Relaxed point defects in InTl2AlP4 (I-4)

Each is one defect in a periodic cell, named by the atoms that it adds and removes. Nearby atoms may have rearranged, and its site needn't be the most stable one. Unless it was free, the lattice is the bulk crystal's, which may come from another functional.

One interstitial Al atom (Al7In6P24Tl12, charge +2, atomic moments summing to 0.5 μB), relaxed in r2SCAN+rVV10:
49
Lattice="2.9188 -8.7564 -5.8227 2.9188 8.7564 -5.8227 8.7564 -2.9188 5.8227" pbc="T T T"
In 5.82 0.001 -11.612
Tl 6.097 -2.947 -8.722
Al 8.754 -0.016 -8.711
Tl 5.822 2.911 -8.714
P 4.222 -1.449 -7.399
P 10.12 -1.399 -7.363
P 4.26 4.485 -7.359
P 7.478 -4.553 -7.286
P 7.411 1.368 -7.349
In 8.789 -2.93 -5.854
In 2.944 2.956 -5.852
Tl 5.786 -5.851 -5.818
Tl 5.878 0.001 -5.785
Tl 11.615 0.012 -5.789
In 8.697 2.912 -5.798
In 2.925 -2.916 -5.669
P 7.178 -7.457 -4.328
P 4.48 -4.281 -4.254
P 7.247 -1.642 -4.321
P 13.057 -1.557 -4.306
P 4.412 1.576 -4.329
P 10.268 1.618 -4.292
P 7.18 4.266 -4.306
P 4.505 7.438 -4.347
P 10.34 -4.314 -4.233
Al 11.683 -5.841 -2.976
Tl 8.766 -0.031 -2.955
Al 5.829 2.889 -2.953
Tl 8.499 -5.81 -2.894
Al 5.836 -2.9 -2.898
Al 11.679 -2.824 -2.883
Tl 2.912 0.008 -2.89
P 10.378 -7.303 -1.575
P 7.131 1.468 -1.598
P 10.382 4.362 -1.583
P 4.516 -1.506 -1.541
P 10.324 -1.501 -1.499
P 1.328 1.513 -1.498
P 7.108 -4.248 -1.443
Tl 8.751 2.921 -0.283
Tl 2.954 -2.906 -0.054
Tl 8.776 -2.91 0.002
In 5.843 -0.001 0.011
P 10.122 -4.469 1.546
P 7.381 -1.333 1.498
P 10.098 1.392 1.574
Tl 5.836 -2.916 2.84
Al 8.762 -5.83 2.902
Al 8.756 -0.078 2.931

One interstitial Tl atom (Al6In6P24Tl13, charge +3), relaxed in r2SCAN+rVV10:
49
Lattice="2.9188 -8.7564 -5.8227 2.9188 8.7564 -5.8227 8.7564 -2.9188 5.8227" pbc="T T T"
In 5.851 -0.004 -11.601
Tl 5.781 -2.794 -8.779
Al 8.736 -0.001 -8.654
Tl 5.831 2.913 -8.704
P 10.186 -1.313 -7.371
P 7.461 -4.433 -7.347
P 4.285 -1.364 -7.272
P 7.421 1.394 -7.325
P 4.245 4.431 -7.332
Tl 5.555 -5.869 -5.968
In 2.951 -2.922 -5.803
In 8.821 -2.706 -5.834
Tl 5.868 0.045 -5.79
In 2.959 2.912 -5.788
In 8.733 2.897 -5.784
Tl 5.824 5.787 -5.839
Tl 11.686 -0.014 -5.728
Tl 8.751 -5.856 -5.511
P 7.09 -7.556 -4.459
P 4.444 -4.297 -4.31
P 10.401 -4.178 -4.322
P 7.219 -1.553 -4.271
P 13.073 -1.604 -4.259
P 4.465 1.571 -4.281
P 10.297 1.602 -4.274
P 7.229 4.269 -4.309
P 4.52 7.421 -4.303
Al 5.853 -2.97 -2.974
Tl 2.929 -0.06 -3.007
Al 5.864 2.923 -2.958
Tl 8.889 -0.092 -2.942
Al 11.739 -2.882 -2.794
Tl 8.781 -5.854 -2.501
P 1.264 1.418 -1.652
P 4.433 -1.663 -1.637
P 10.41 4.359 -1.583
P 10.409 -7.462 -1.454
P 7.12 -4.274 -1.471
P 7.182 1.524 -1.513
P 10.363 -1.555 -1.446
In 5.785 -0.251 -0.115
Tl 8.772 -2.942 0.027
Tl 9.036 2.932 -0.027
P 10.13 -4.55 1.487
P 7.356 -1.372 1.479
P 10.191 1.301 1.587
Al 8.795 -5.851 2.926
Tl 5.83 -2.93 2.886
Al 8.714 -0.043 2.86

One interstitial Tl atom (Al6In6P24Tl13, charge +1), loosely relaxed in r2SCAN+rVV10:
49
Lattice="2.9188 -8.7564 -5.8227 2.9188 8.7564 -5.8227 8.7564 -2.9188 5.8227" pbc="T T T"
Tl 5.846 -2.896 -8.676
P 4.112 4.18 -7.558
P 7.449 -4.417 -7.316
P 10.117 -1.374 -7.279
P 4.268 -1.341 -7.327
P 7.395 1.415 -7.312
Tl 5.461 5.712 -6.125
In 2.979 -8.698 -5.766
Tl 5.851 -5.77 -5.818
In 2.922 -2.875 -5.82
In 8.744 -2.871 -5.771
Tl 5.811 0.042 -5.789
P 13.019 -1.587 -4.353
P 10.26 1.619 -4.388
P 7.247 -7.347 -4.306
P 4.457 -4.208 -4.303
P 10.301 -4.207 -4.277
P 7.193 -1.54 -4.281
P 4.452 1.618 -4.266
P 7.166 4.32 -4.34
P 4.451 7.443 -4.255
Tl 2.989 -5.922 -3.038
Tl 8.827 -0.009 -2.971
Tl 8.736 -5.764 -2.899
Al 5.817 -2.871 -2.887
Al 11.691 -2.891 -2.885
Tl 2.895 0.041 -2.899
Al 5.834 2.993 -2.918
Al 5.835 -8.673 -2.829
Tl 8.995 5.517 -2.498
P 7.347 1.698 -1.638
P 10.354 -7.306 -1.541
P 7.148 -4.255 -1.515
P 10.31 -1.556 -1.509
P 4.5 -1.469 -1.505
P 1.343 1.575 -1.482
P 10.631 4.046 -1.275
In 6.032 0.248 -0.135
Tl 8.795 -8.677 -0.038
In 5.79 -5.761 -0.016
Tl 8.724 -2.913 0.024
In 11.613 -0.049 0.044
Tl 8.77 2.899 0.16
Tl 4.493 -1.655 1.438
P 10.137 -4.487 1.532
P 7.386 -1.33 1.557
P 10.167 1.316 1.6
Al 8.777 -5.91 2.825
Al 8.751 0.007 2.958

One interstitial Tl atom (Al6In6P24Tl13, charge +2, atomic moments summing to 0.6 μB), relaxed in r2SCAN+rVV10:
49
Lattice="2.9188 -8.7564 -5.8227 2.9188 8.7564 -5.8227 8.7564 -2.9188 5.8227" pbc="T T T"
In 5.851 0.006 -11.624
Tl 5.775 -2.831 -8.783
Al 8.699 -0.044 -8.651
Tl 5.846 2.922 -8.706
P 7.412 -4.401 -7.389
P 10.165 -1.342 -7.359
P 4.291 -1.365 -7.283
P 7.416 1.384 -7.315
P 4.25 4.436 -7.332
Tl 5.599 -5.868 -5.928
In 2.951 -2.915 -5.809
In 8.82 -2.76 -5.813
Tl 5.867 0.023 -5.779
Tl 11.699 -0.017 -5.761
In 2.947 2.919 -5.791
In 8.742 2.891 -5.78
Tl 5.821 5.801 -5.828
Tl 8.746 -5.856 -5.565
P 7.089 -7.557 -4.355
P 4.452 -4.276 -4.302
P 10.412 -4.176 -4.251
P 7.234 -1.572 -4.271
P 13.097 -1.582 -4.271
P 4.46 1.572 -4.289
P 10.317 1.587 -4.294
P 7.224 4.26 -4.306
P 4.481 7.417 -4.313
Al 5.86 -2.959 -2.953
Tl 2.927 -0.052 -2.99
Tl 8.875 -0.075 -2.937
Al 5.851 2.918 -2.948
Al 11.77 -2.866 -2.812
Tl 8.771 -5.864 -2.557
P 4.446 -1.641 -1.611
P 1.281 1.447 -1.637
P 7.212 1.483 -1.562
P 10.401 4.344 -1.577
P 10.412 -7.451 -1.465
P 7.128 -4.282 -1.464
P 10.377 -1.55 -1.468
In 5.784 -0.208 -0.076
Tl 8.78 -2.931 0.008
Tl 8.977 2.938 -0.029
P 10.131 -4.541 1.491
P 7.365 -1.372 1.487
P 10.159 1.308 1.551
Al 8.791 -5.855 2.919
Tl 5.834 -2.932 2.885
Al 8.728 -0.031 2.858

One interstitial In atom (Al6In7P24Tl12, charge +3), relaxed in r2SCAN+rVV10:
49
Lattice="2.9188 -8.7564 -5.8227 2.9188 8.7564 -5.8227 8.7564 -2.9188 5.8227" pbc="T T T"
Tl 6.089 -2.933 -8.756
Al 8.752 -0.001 -8.717
P 10.111 -1.402 -7.386
P 7.42 1.399 -7.368
P 4.275 4.496 -7.355
P 7.431 -4.549 -7.3
P 4.266 -1.349 -7.322
In 8.697 -2.879 -5.917
In 3.012 2.891 -5.916
Tl 5.781 -5.873 -5.813
In 14.576 -2.904 -5.804
In 8.719 2.94 -5.824
Tl 11.515 -0.078 -5.709
Tl 5.968 0.101 -5.713
In 2.926 -2.922 -5.649
P 4.5 7.457 -4.354
P 7.183 -7.47 -4.344
P 4.506 -4.278 -4.267
P 10.28 -4.21 -4.308
P 7.245 -1.612 -4.3
P 13.08 -1.539 -4.301
P 4.416 1.572 -4.295
P 10.267 1.633 -4.298
P 7.185 4.256 -4.308
In 11.676 -5.843 -2.981
Tl 2.916 -5.802 -2.904
Tl 8.49 -5.835 -2.901
Al 5.847 -2.906 -2.895
Al 11.678 -2.787 -2.891
Tl 2.927 -0.034 -2.891
Tl 8.763 0.009 -2.943
Al 5.825 2.909 -2.944
P 7.108 1.473 -1.578
P 10.378 4.352 -1.562
P 10.334 -7.409 -1.496
P 7.147 -4.241 -1.452
P 4.519 -1.533 -1.532
P 10.303 -1.494 -1.514
P 1.355 1.483 -1.506
Tl 8.736 2.918 -0.299
Tl 2.953 -2.907 -0.027
Tl 8.787 -2.901 0.015
In 5.841 -0.031 0.009
P 10.118 -4.47 1.548
P 7.367 -1.36 1.503
P 10.142 1.278 1.505
Tl 5.837 -2.944 2.846
Al 8.766 -5.831 2.911
Al 8.758 -0.137 2.935

One interstitial In atom (Al6In7P24Tl12, charge +1), loosely relaxed in r2SCAN+rVV10:
49
Lattice="2.9188 -8.7564 -5.8227 2.9188 8.7564 -5.8227 8.7564 -2.9188 5.8227" pbc="T T T"
Tl 5.845 -2.953 -8.767
Tl 5.837 2.848 -8.745
P 4.319 -1.387 -7.384
P 7.476 1.343 -7.383
P 4.229 4.378 -7.38
P 7.412 -4.458 -7.327
P 10.126 -1.445 -7.316
In 3.011 -2.973 -5.937
Tl 5.979 -5.892 -5.764
In 8.771 -2.965 -5.796
Tl 5.895 -0.03 -5.846
Tl 5.784 5.696 -5.807
In 8.678 2.836 -5.734
P 4.454 -4.353 -4.36
P 13.08 -1.65 -4.351
P 7.388 -7.475 -4.28
P 10.327 -4.391 -4.326
P 7.227 -1.618 -4.272
P 10.313 1.523 -4.324
P 4.501 1.563 -4.322
P 4.53 7.375 -4.299
P 7.165 4.181 -4.222
Tl 2.857 -0.024 -3.069
Al 11.703 -2.989 -2.951
Al 5.721 -2.92 -2.988
Al 5.929 -8.802 -2.904
Tl 8.748 -0.005 -2.869
Al 5.813 2.865 -2.807
Tl 8.404 -5.388 -2.441
P 10.661 4.535 -1.844
P 4.253 -1.666 -1.686
P 10.366 -7.398 -1.611
P 10.358 -1.6 -1.572
P 1.511 1.488 -1.486
P 7.182 1.524 -1.377
P 6.712 -3.912 -1.118
Tl 9.115 3.267 -0.324
In 5.652 -0.275 -0.227
Tl 8.805 -8.791 -0.043
Tl 8.791 -2.859 0.032
In 11.661 -0.058 -0.012
In 0.14 0.009 0.021
P 10.175 -4.582 1.346
P 7.401 -1.234 1.508
P 10.092 1.331 1.488
In 7.197 1.711 1.491
Al 8.861 -5.898 2.791
Tl 5.814 -2.868 2.778
Al 8.895 -0.105 3.041

One interstitial In atom (Al6In7P24Tl12, charge +2, atomic moments summing to 0.6 μB), relaxed in r2SCAN+rVV10:
49
Lattice="2.9188 -8.7564 -5.8227 2.9188 8.7564 -5.8227 8.7564 -2.9188 5.8227" pbc="T T T"
Tl 6.068 -2.949 -8.759
Al 8.752 0.002 -8.716
P 10.1 -1.389 -7.375
P 4.285 4.485 -7.372
P 7.443 -4.537 -7.309
P 4.284 -1.359 -7.305
P 7.433 1.394 -7.346
In 8.703 -2.874 -5.908
In 3.014 2.896 -5.913
Tl 5.793 -5.858 -5.826
In 14.575 -2.912 -5.798
In 8.72 2.932 -5.799
In 2.929 -2.925 -5.663
Tl 11.559 -0.043 -5.73
Tl 5.93 0.057 -5.745
P 7.177 -7.456 -4.338
P 4.505 -4.28 -4.262
P 10.26 -4.205 -4.326
P 7.243 -1.612 -4.3
P 13.07 -1.563 -4.29
P 4.432 1.58 -4.312
P 10.256 1.618 -4.273
P 7.182 4.266 -4.306
P 4.499 7.45 -4.348
In 11.671 -5.852 -2.995
Tl 2.93 -5.833 -2.908
Tl 8.503 -5.817 -2.896
Al 5.846 -2.9 -2.894
Al 11.679 -2.825 -2.887
Tl 2.925 -0.004 -2.901
Tl 8.759 -0.015 -2.927
Al 5.825 2.909 -2.944
P 7.108 1.473 -1.585
P 10.383 4.357 -1.578
P 10.308 -7.413 -1.473
P 4.516 -1.517 -1.537
P 10.324 -1.512 -1.512
P 1.342 1.497 -1.502
P 7.131 -4.239 -1.441
Tl 8.741 2.919 -0.296
Tl 2.949 -2.901 -0.04
Tl 8.788 -2.901 0.016
In 5.836 -0.014 0.014
P 7.368 -1.349 1.505
P 10.157 1.266 1.479
P 10.124 -4.473 1.55
Al 8.766 -5.836 2.907
Tl 5.824 -2.924 2.857
Al 8.752 -0.109 2.937

P in place of one Al atom (Al5In6P25Tl12, charge +2), relaxed in r2SCAN+rVV10:
48
Lattice="2.9188 -8.7564 -5.8227 2.9188 8.7564 -5.8227 8.7564 -2.9188 5.8227" pbc="T T T"
Tl 5.778 -2.893 -8.831
Al 8.755 -0.001 -8.725
P 7.422 1.392 -7.356
P 4.279 4.435 -7.374
P 4.267 -1.376 -7.314
P 10.084 -1.37 -7.333
Tl 5.822 -5.898 -5.834
In 8.807 -2.954 -5.839
In 2.922 -2.923 -5.817
Tl 5.906 -0.013 -5.832
In 8.737 2.869 -5.789
In 2.949 2.961 -5.807
Tl 5.767 5.836 -5.83
P 7.212 -7.416 -4.291
P 4.496 -4.252 -4.336
P 10.275 -4.263 -4.255
P 7.231 -1.633 -4.312
P 13.05 -1.583 -4.3
P 10.329 1.596 -4.305
P 4.453 7.436 -4.307
P 4.545 1.637 -4.21
P 7.125 4.18 -4.213
Tl 2.947 -5.842 -2.969
Tl 8.819 -0.04 -3
Tl 8.717 -5.843 -2.864
Al 5.85 -2.945 -2.893
Al 11.687 -2.907 -2.887
P 5.836 2.918 -2.911
Tl 2.91 -0.039 -2.831
P 7.102 1.616 -1.626
P 4.561 4.208 -1.626
P 10.338 -7.366 -1.519
P 7.145 -4.305 -1.461
P 4.514 -1.576 -1.496
P 10.357 -1.534 -1.476
P 1.315 1.543 -1.547
P 10.35 4.318 -1.541
In 11.663 -11.656 0.001
Tl 8.775 -8.756 -0.007
Tl 8.759 -2.925 0.011
In 5.79 0.028 -0.013
Tl 8.739 3.005 -0.017
P 10.162 -4.489 1.522
P 7.353 -1.319 1.477
P 10.083 1.329 1.472
Al 8.782 -5.824 2.919
Tl 5.841 -2.877 2.949
Al 8.719 0.006 2.901

P in place of one Al atom (Al5In6P25Tl12, charge +1, atomic moments summing to 0.5 μB), relaxed in r2SCAN+rVV10:
48
Lattice="2.9188 -8.7564 -5.8227 2.9188 8.7564 -5.8227 8.7564 -2.9188 5.8227" pbc="T T T"
Tl 5.723 -2.849 -8.701
P 10.08 -1.36 -7.355
P 7.43 1.388 -7.363
P 4.268 4.431 -7.366
P 4.203 -1.291 -7.262
Tl 5.842 -5.863 -5.878
In 8.781 -2.954 -5.872
Tl 5.935 -0.013 -5.802
In 8.742 2.85 -5.767
In 2.961 2.962 -5.772
Tl 5.741 5.845 -5.809
P 7.216 -7.409 -4.324
P 4.491 -4.255 -4.345
P 10.28 -4.257 -4.295
P 7.256 -1.643 -4.302
P 13.05 -1.579 -4.321
P 10.317 1.562 -4.284
P 4.424 7.441 -4.298
P 4.58 1.658 -4.192
P 7.109 4.168 -4.214
Tl 2.941 -5.842 -2.965
Al 5.836 -8.75 -2.936
Tl 8.724 -5.831 -2.89
Al 5.85 -2.947 -2.908
Al 11.686 -2.909 -2.919
Tl 8.854 -0.101 -2.855
P 5.845 2.925 -2.868
Al 11.682 2.915 -2.903
Tl 2.93 -0.026 -2.847
P 7.134 1.571 -1.674
P 4.534 4.259 -1.678
P 1.315 1.555 -1.565
P 10.342 -7.363 -1.536
P 7.14 -4.315 -1.463
P 4.509 -1.59 -1.496
P 10.342 4.314 -1.546
P 10.437 -1.606 -1.423
Tl 8.721 2.964 -0.056
Tl 8.765 -8.741 -0.019
In 11.663 -5.834 0.009
Tl 8.764 -2.948 0.017
In 5.811 0.032 -0.045
P 10.153 -4.505 1.549
P 7.354 -1.321 1.467
P 10.09 1.358 1.472
Tl 5.831 -2.885 2.925
Al 8.728 0.019 2.871
In 8.754 -2.898 5.805

P in place of one Tl atom (Al6In6P25Tl11, charge +2), loosely relaxed in r2SCAN+rVV10:
48
Lattice="2.9188 -8.7564 -5.8227 2.9188 8.7564 -5.8227 8.7564 -2.9188 5.8227" pbc="T T T"
Tl 5.935 -2.929 -8.722
Al 8.696 -0.066 -8.651
Tl 5.747 2.897 -8.733
P 7.464 -4.535 -7.355
P 10.144 -1.363 -7.333
P 4.236 4.464 -7.347
P 4.463 -1.223 -7.131
P 7.196 1.194 -7.136
In 8.802 -2.912 -5.87
Tl 5.859 -5.867 -5.816
P 5.831 -0.014 -5.823
In 8.701 2.93 -5.822
Tl 5.825 5.825 -5.83
In 2.96 -2.905 -5.745
P 7.037 -1.406 -4.522
P 4.623 1.365 -4.517
P 10.3 1.609 -4.353
P 4.452 -4.32 -4.271
P 13.073 -1.6 -4.346
P 7.216 4.276 -4.299
P 4.463 7.424 -4.313
P 7.148 -7.424 -4.2
P 10.319 -4.239 -4.242
Al 5.755 -2.865 -2.955
Tl 8.731 0.086 -2.953
Al 5.91 2.852 -2.958
Tl 8.754 -5.837 -2.906
Al 11.726 -2.851 -2.864
Tl 2.903 -0.078 -2.942
Al 11.655 2.927 -2.918
P 7.105 -4.288 -1.591
P 10.255 -1.544 -1.565
P 1.394 1.533 -1.56
P 10.42 -7.312 -1.537
P 4.487 -1.523 -1.5
P 7.149 1.513 -1.47
P 10.339 4.301 -1.524
In 11.663 -0.037 -0.063
Tl 8.817 -8.7 -0.025
Tl 8.662 -2.928 -0.021
In 0.036 -0.005 -0.042
Tl 8.769 2.929 0.009
In 5.778 0.003 0.079
P 10.092 -4.498 1.482
P 7.377 -1.313 1.537
P 10.196 1.341 1.545
Tl 5.861 -2.915 2.908
Al 8.795 0.008 2.913

P in place of one Tl atom (Al6In6P25Tl11, charge +1, atomic moments summing to 0.5 μB), loosely relaxed in r2SCAN+rVV10:
48
Lattice="2.9188 -8.7564 -5.8227 2.9188 8.7564 -5.8227 8.7564 -2.9188 5.8227" pbc="T T T"
Tl 5.768 2.912 -8.755
Tl 5.918 -2.902 -8.703
Al 8.689 -0.041 -8.66
P 7.459 -4.517 -7.351
P 4.231 4.466 -7.355
P 10.108 -1.373 -7.327
P 4.443 -1.202 -7.162
P 7.198 1.244 -7.199
Tl 5.851 -5.858 -5.82
In 2.978 -2.88 -5.768
In 8.795 -2.94 -5.819
P 5.833 0.018 -5.814
In 8.688 2.888 -5.807
P 7.111 -1.524 -4.457
P 4.563 1.455 -4.515
P 4.467 -4.293 -4.283
P 13.06 -1.594 -4.342
P 10.282 1.584 -4.32
P 7.207 4.275 -4.304
P 4.463 7.428 -4.321
P 7.16 -7.43 -4.221
P 10.338 -4.257 -4.241
Tl 2.94 -0.042 -2.968
Tl 8.713 0.001 -2.96
Al 5.872 2.862 -2.967
Tl 8.758 -5.843 -2.908
Al 5.828 -2.905 -2.937
Al 11.724 -2.865 -2.862
Al 11.652 2.927 -2.921
P 1.389 1.527 -1.562
P 10.412 -7.323 -1.521
P 7.116 -4.334 -1.543
P 4.512 -1.532 -1.526
P 10.285 -1.544 -1.537
P 7.153 1.515 -1.506
P 10.331 4.305 -1.531
Tl 8.789 -8.707 -0.024
Tl 2.914 -2.922 -0.029
Tl 8.685 -2.936 -0.015
In 0.024 -0.001 -0.038
In 11.65 -0.002 -0.035
Tl 8.759 2.92 0
In 5.793 0.008 0.051
P 10.109 -4.501 1.496
P 7.378 -1.312 1.531
P 10.175 1.367 1.555
Tl 5.841 -2.904 2.905
Al 8.789 0.011 2.917

P in place of one In atom (Al6In5P25Tl12, charge +2), relaxed in r2SCAN+rVV10:
48
Lattice="2.9188 -8.7564 -5.8227 2.9188 8.7564 -5.8227 8.7564 -2.9188 5.8227" pbc="T T T"
Tl 5.756 -2.928 -8.757
P 7.369 -4.456 -7.379
P 9.997 -1.376 -7.407
P 4.266 4.407 -7.357
P 4.26 -1.381 -7.342
P 7.392 1.388 -7.313
Tl 5.825 -5.835 -5.787
In 8.713 -2.926 -5.842
Tl 5.81 -0.005 -5.783
In 2.932 2.883 -5.809
P 13.208 -1.719 -4.52
P 4.262 7.549 -4.499
P 7.225 -7.417 -4.316
P 4.456 -4.227 -4.311
P 10.273 -4.247 -4.322
P 7.223 -1.581 -4.298
P 10.315 1.624 -4.252
P 7.215 4.283 -4.256
P 4.44 1.576 -4.246
Al 5.756 -8.685 -2.972
Tl 2.973 -5.853 -2.951
Al 11.738 -2.976 -2.982
Tl 8.736 -5.82 -2.922
Al 5.853 -2.914 -2.906
Tl 2.918 -0.068 -2.896
Tl 8.775 -0.013 -2.932
Al 5.844 2.919 -2.879
P 10.429 -1.536 -1.605
P 10.335 -7.354 -1.541
P 7.174 -4.3 -1.522
P 4.548 -1.517 -1.506
P 7.239 1.559 -1.521
P 1.19 1.346 -1.328
P 10.475 4.445 -1.321
Tl 8.698 -8.707 -0.095
Tl 2.944 -2.931 -0.074
Tl 8.813 -2.912 -0.091
In 5.841 -5.813 0.022
In 11.667 -5.833 -0.003
In 5.885 0.03 0.011
P 11.665 5.831 -0.005
Tl 8.761 2.885 0.104
P 10.136 -4.485 1.505
P 7.417 -1.365 1.485
P 10.128 1.224 1.574
Tl 5.855 -2.854 2.914
Al 8.827 -5.786 2.967
Al 8.695 -0.083 2.982

P in place of one In atom (Al6In5P25Tl12, charge +1, atomic moments summing to 0.5 μB), loosely relaxed in r2SCAN+rVV10:
48
Lattice="2.9188 -8.7564 -5.8227 2.9188 8.7564 -5.8227 8.7564 -2.9188 5.8227" pbc="T T T"
P 5.851 0.001 -11.606
Tl 5.813 -2.911 -8.791
P 7.37 -4.472 -7.373
P 4.265 -1.376 -7.377
P 10.008 -1.36 -7.397
P 7.387 1.387 -7.355
P 4.281 4.419 -7.356
In 8.725 -2.926 -5.858
Tl 5.808 -5.855 -5.797
Tl 5.811 0.002 -5.807
Tl 11.552 0.078 -5.795
In 2.935 2.9 -5.812
P 13.138 -1.669 -4.557
P 4.357 7.475 -4.528
P 7.212 -7.429 -4.315
P 4.449 -4.23 -4.323
P 10.275 -4.242 -4.322
P 7.231 -1.573 -4.314
P 4.44 1.571 -4.249
P 10.249 1.714 -4.204
P 7.27 4.239 -4.228
Al 5.754 -8.736 -2.988
Tl 2.915 -5.872 -3
Al 11.736 -2.936 -3
Tl 8.749 -5.84 -2.929
Al 5.857 -2.911 -2.93
Tl 2.911 -0.079 -2.888
Tl 8.758 0.008 -2.92
Al 5.85 2.904 -2.874
P 10.419 -1.525 -1.601
P 10.3 -7.381 -1.52
P 7.178 -4.297 -1.542
P 4.549 -1.544 -1.513
P 7.224 1.558 -1.485
P 1.182 1.343 -1.347
P 10.504 4.476 -1.307
Tl 8.811 -2.911 -0.086
In 5.83 -5.814 -0.015
In 11.672 -5.838 -0.04
Tl 2.993 -2.982 -0.007
In 5.866 0.012 0.012
Tl 8.79 2.907 0.098
P 10.14 -4.497 1.492
P 7.412 -1.367 1.489
P 10.131 1.234 1.585
Tl 5.867 -2.85 2.944
Al 8.822 -5.764 2.99
Al 8.686 -0.075 2.99

Al in place of one P atom (Al7In6P23Tl12, charge -2), loosely relaxed in r2SCAN+rVV10:
48
Lattice="2.9188 -8.7564 -5.8227 2.9188 8.7564 -5.8227 8.7564 -2.9188 5.8227" pbc="T T T"
Tl 5.783 -2.873 -8.73
Al 8.747 -0.012 -8.679
Tl 5.839 2.898 -8.732
P 7.392 -4.367 -7.375
P 4.234 4.441 -7.375
P 4.241 -1.353 -7.314
P 10.122 -1.396 -7.332
P 7.408 1.362 -7.307
Tl 5.923 -5.843 -5.831
In 2.937 -2.933 -5.815
In 8.793 -2.935 -5.8
Tl 5.856 -0.036 -5.764
In 8.772 2.904 -5.795
P 4.411 1.635 -4.404
P 7.211 4.323 -4.364
P 4.474 -4.286 -4.305
P 10.356 -4.242 -4.29
P 7.236 -1.642 -4.308
P 13.063 -1.592 -4.31
P 10.314 1.567 -4.299
P 4.471 7.424 -4.288
P 7.2 -7.448 -4.229
Al 5.723 3.056 -3.05
Tl 8.79 -5.811 -2.94
Al 5.837 -2.93 -2.917
Al 11.68 -2.907 -2.891
Tl 2.967 0.038 -2.938
Tl 8.65 0.065 -2.778
Tl 8.802 5.753 -2.847
P 10.318 -1.554 -1.574
Al 6.967 1.569 -1.556
P 10.378 -7.38 -1.537
P 7.171 -4.314 -1.518
P 4.506 -1.534 -1.534
P 1.384 1.548 -1.505
P 10.416 4.264 -1.464
Tl 2.898 -2.889 -0.078
In 11.59 0.001 -0.057
Tl 8.67 2.793 -0.088
Tl 8.769 -8.722 -0.007
Tl 8.768 -2.91 -0.016
In 0.042 0.012 0.005
In 5.86 -0.039 0.096
P 10.17 -4.494 1.515
P 10.156 1.344 1.543
P 7.394 -1.397 1.595
Al 8.773 -5.821 2.881
Al 8.807 -0.012 2.917

Al in place of one P atom (Al7In6P23Tl12, charge -1, atomic moments summing to 0.4 μB), loosely relaxed in r2SCAN+rVV10:
48
Lattice="2.9188 -8.7564 -5.8227 2.9188 8.7564 -5.8227 8.7564 -2.9188 5.8227" pbc="T T T"
Tl 5.797 -2.884 -8.73
Al 8.736 -0.014 -8.664
Tl 5.844 2.907 -8.736
P 4.24 4.44 -7.366
P 7.42 -4.422 -7.339
P 4.237 -1.355 -7.321
P 10.121 -1.395 -7.329
P 7.398 1.367 -7.305
In 2.958 -8.757 -5.804
Tl 5.881 -5.856 -5.81
In 2.933 -2.927 -5.813
In 8.816 -2.941 -5.791
Tl 5.86 -0.054 -5.787
P 4.401 1.581 -4.384
P 4.471 -4.268 -4.299
P 10.367 -4.247 -4.282
P 7.243 -1.64 -4.319
P 13.075 -1.592 -4.302
P 10.347 1.572 -4.325
P 7.249 4.287 -4.333
P 4.482 7.407 -4.278
P 7.176 -7.427 -4.2
Al 5.67 3.072 -3.113
Tl 8.802 -5.809 -2.928
Al 5.854 -2.928 -2.915
Al 11.673 -2.888 -2.892
Tl 2.938 0.001 -2.902
Tl 8.65 0.125 -2.882
Tl 8.817 5.8 -2.853
P 10.292 -1.513 -1.586
P 10.382 -7.379 -1.535
P 7.184 -4.308 -1.521
P 4.5 -1.562 -1.518
P 1.369 1.538 -1.506
Al 6.98 1.556 -1.508
P 10.414 4.281 -1.481
In 11.6 -0.002 -0.055
Tl 8.699 2.824 -0.086
Tl 8.794 -8.745 -0.017
In 5.875 -5.86 0.003
Tl 2.897 -2.923 -0.049
Tl 8.772 -2.898 -0.027
In 5.76 -0.034 0.114
P 10.16 -4.486 1.508
P 10.166 1.346 1.536
P 7.392 -1.356 1.553
Al 8.776 -5.818 2.884
Al 8.802 -0.001 2.911

Tl in place of one P atom (Al6In6P23Tl13, charge -2), loosely relaxed in r2SCAN+rVV10:
48
Lattice="2.9188 -8.7564 -5.8227 2.9188 8.7564 -5.8227 8.7564 -2.9188 5.8227" pbc="T T T"
Tl 5.72 -2.803 -8.741
Al 8.746 -0.013 -8.659
Tl 5.851 2.888 -8.749
P 7.358 -4.282 -7.409
P 4.231 4.422 -7.391
P 10.136 -1.396 -7.323
P 4.192 -1.317 -7.31
P 7.405 1.362 -7.298
Tl 5.983 -5.847 -5.85
In 2.976 -8.741 -5.809
In 2.97 -2.956 -5.807
In 8.798 -2.937 -5.794
Tl 5.86 -0.053 -5.771
P 4.408 1.641 -4.445
P 7.249 4.357 -4.393
P 4.512 -4.315 -4.306
P 10.376 -4.253 -4.315
P 7.234 -1.647 -4.311
P 13.055 -1.601 -4.309
P 10.348 1.581 -4.305
P 4.483 7.422 -4.281
P 7.212 -7.465 -4.202
Al 5.617 3.214 -3.182
Tl 8.827 -5.813 -2.949
Al 5.859 -2.944 -2.92
Al 11.627 -2.879 -2.893
Tl 2.997 0.055 -2.93
Tl 8.571 0.177 -2.796
Tl 8.814 5.712 -2.776
P 10.263 -1.506 -1.615
P 10.408 -7.384 -1.543
P 7.191 -4.327 -1.527
P 4.524 -1.551 -1.528
P 1.414 1.543 -1.484
Tl 6.564 1.643 -1.488
P 10.466 4.234 -1.441
Tl 2.875 -2.892 -0.103
In 11.573 -0.015 -0.093
Tl 8.713 2.727 -0.109
Tl 8.791 -8.716 -0.008
In 5.879 -5.861 0.017
Tl 8.818 -2.936 -0.041
In 5.843 -0.232 0.262
P 10.219 -4.493 1.513
P 10.189 1.323 1.556
P 7.472 -1.489 1.666
Al 8.807 -5.811 2.867
Al 8.847 -0.016 2.936
